Relaxed structures: GaAs0.25P0.1875Sb0.5625/AlP on Al0.5625Ga0.4375As(110)

Each layer is strained to the substrate's lattice, and an alloy is one quasirandom cell.

Bulk GaAs0.25P0.1875Sb0.5625, strained in its (110) plane (4 As, 16 Ga, 3 P and 9 Sb atoms), relaxed in r2SCAN+rVV10:
32
Lattice="8.003 0 0 0 11.318 0 0 0 8.4901" pbc="T T T"
Ga 4.003 0.056 1.057
As 1.937 4.224 1.075
Sb 6.029 4.224 1.067
Ga 3.871 5.619 1.068
Ga 0.098 5.77 1.059
Sb 1.951 9.849 1.072
Sb 6.067 9.859 1.081
Ga 0.015 0.2 1.191
Sb 3.977 1.439 3.244
As 0.057 6.968 3.228
Sb 3.963 6.99 3.231
Ga 6.114 8.362 3.187
As 0.05 1.481 3.262
Ga 1.925 2.995 3.253
Ga 1.904 8.516 3.341
Ga 6.104 2.893 3.361
Ga 0.126 0.02 5.216
P 1.966 4.257 5.298
P 6.053 4.266 5.286
Ga 4.004 5.456 5.293
Ga 0.018 5.613 5.304
Sb 6.033 9.846 5.286
P 1.919 9.853 5.282
Ga 3.827 11.188 5.303
Ga 6.019 2.964 7.24
Ga 1.889 8.542 7.257
Sb 0.03 1.429 7.391
Sb 3.958 1.447 7.363
Ga 1.968 3.066 7.368
As 0.058 6.973 7.38
Sb 3.97 7.005 7.378
Ga 6.134 8.4 7.423

A superlattice of the two layers (32 Al, 8 As, 32 Ga, 38 P and 18 Sb atoms), relaxed in r2SCAN:
128
Lattice="8.003 0 0 0 11.318 0 0 0 32.1472" pbc="T T T"
Ga 3.894 5.687 0.942
Ga 4 0.152 0.987
Ga 0.006 0.267 1.075
As 1.96 4.23 1.078
Sb 6.023 4.224 1.137
Ga 0.088 5.782 1.059
Sb 1.962 9.909 1.129
Sb 6.045 9.915 1.067
As 0.054 1.526 3.203
Sb 3.976 1.485 3.225
As 0.061 7.015 3.219
Sb 3.956 7.021 3.164
Ga 6.107 8.414 3.18
Ga 1.933 3.058 3.276
Ga 6.102 2.936 3.424
Ga 1.911 8.574 3.378
Ga 0.129 0.068 5.175
P 1.964 4.315 5.312
P 6.052 4.321 5.328
Ga 4.003 5.516 5.267
Ga 0.015 5.672 5.31
P 1.92 9.896 5.317
Sb 6.037 9.885 5.291
Ga 3.829 11.23 5.284
Ga 6.022 3.015 7.277
Ga 1.888 8.595 7.297
Sb 0.033 1.472 7.368
Sb 3.961 1.491 7.352
Ga 1.972 3.111 7.375
As 0.057 7.025 7.392
Sb 3.972 7.059 7.365
Ga 6.136 8.456 7.443
Ga 4 0.105 9.542
Ga 3.871 5.672 9.549
As 1.94 4.274 9.571
Sb 6.029 4.272 9.595
Ga 0.098 5.816 9.558
Sb 1.948 9.897 9.604
Sb 6.066 9.908 9.6
Ga 0.013 0.253 9.669
As 0.051 1.534 11.74
Sb 3.974 1.489 11.73
As 0.059 7.017 11.727
Sb 3.96 7.037 11.722
Ga 6.114 8.411 11.718
Ga 1.925 3.052 11.755
Ga 6.103 2.942 11.894
Ga 1.903 8.569 11.885
Ga 0.124 0.092 13.7
P 1.959 4.307 13.809
P 6.052 4.305 13.838
Ga 4.004 5.51 13.791
Ga 0.007 5.685 13.809
P 1.914 9.903 13.837
Sb 6.042 9.896 13.82
Ga 3.832 11.238 13.784
Ga 6.012 3.038 15.838
Sb 0.024 1.45 15.898
Sb 3.977 1.448 15.876
Ga 1.993 3.085 15.863
As 0.029 7.038 15.894
Sb 3.978 7.045 15.891
Ga 1.903 8.611 15.854
Ga 6.106 8.508 16.016
P 1.987 4.263 17.931
P 6.014 4.259 17.892
Al 0.007 5.618 17.925
P 1.987 9.859 17.897
Al 3.994 5.552 18.039
P 6.015 9.862 17.962
Al 0.003 11.197 18.021
Al 3.998 11.19 17.991
P 4.003 1.386 19.824
P 8.001 1.389 19.846
Al 1.994 2.749 19.783
Al 6.008 2.761 19.767
P 8 7.053 19.82
Al 1.998 8.408 19.794
Al 6.004 8.412 19.839
P 4.003 7.057 19.865
P 2.002 4.206 21.691
P 6.001 4.208 21.68
Al 0.001 5.585 21.702
Al 4 5.588 21.731
P 2.001 9.877 21.688
P 6.001 9.881 21.719
Al 0 11.255 21.734
Al 4.001 11.261 21.722
P 0.001 1.39 23.623
P 4 1.391 23.614
Al 2 2.768 23.603
Al 6.003 2.766 23.59
P 0.001 7.039 23.601
P 4.001 7.043 23.618
Al 2 8.423 23.589
Al 6.003 8.421 23.605
P 2 4.214 25.507
P 6.003 4.216 25.488
Al 0.001 5.596 25.506
Al 4.001 5.593 25.508
P 2 9.874 25.487
P 6.004 9.877 25.493
Al 0.001 11.255 25.514
Al 4.001 11.253 25.504
P 4.003 1.383 27.402
P 8.002 1.381 27.419
Al 2.001 2.758 27.405
Al 6.003 2.763 27.385
P 4.003 7.05 27.396
P 8.002 7.045 27.409
Al 2 8.423 27.381
Al 6.003 8.428 27.383
P 2.005 4.222 29.295
P 6 4.223 29.271
Al 0.004 5.572 29.3
Al 3.999 5.585 29.279
P 2.003 9.878 29.273
P 5.999 9.878 29.276
Al 0.006 11.238 29.317
Al 3.995 11.25 29.301
Al 6.009 2.72 31.114
Al 1.993 8.375 31.111
Al 6.013 8.355 31.101
P 0.015 1.433 31.167
P 3.984 1.434 31.155
Al 1.99 2.791 31.199
P 0.016 7.035 31.179
P 3.988 7.042 31.15
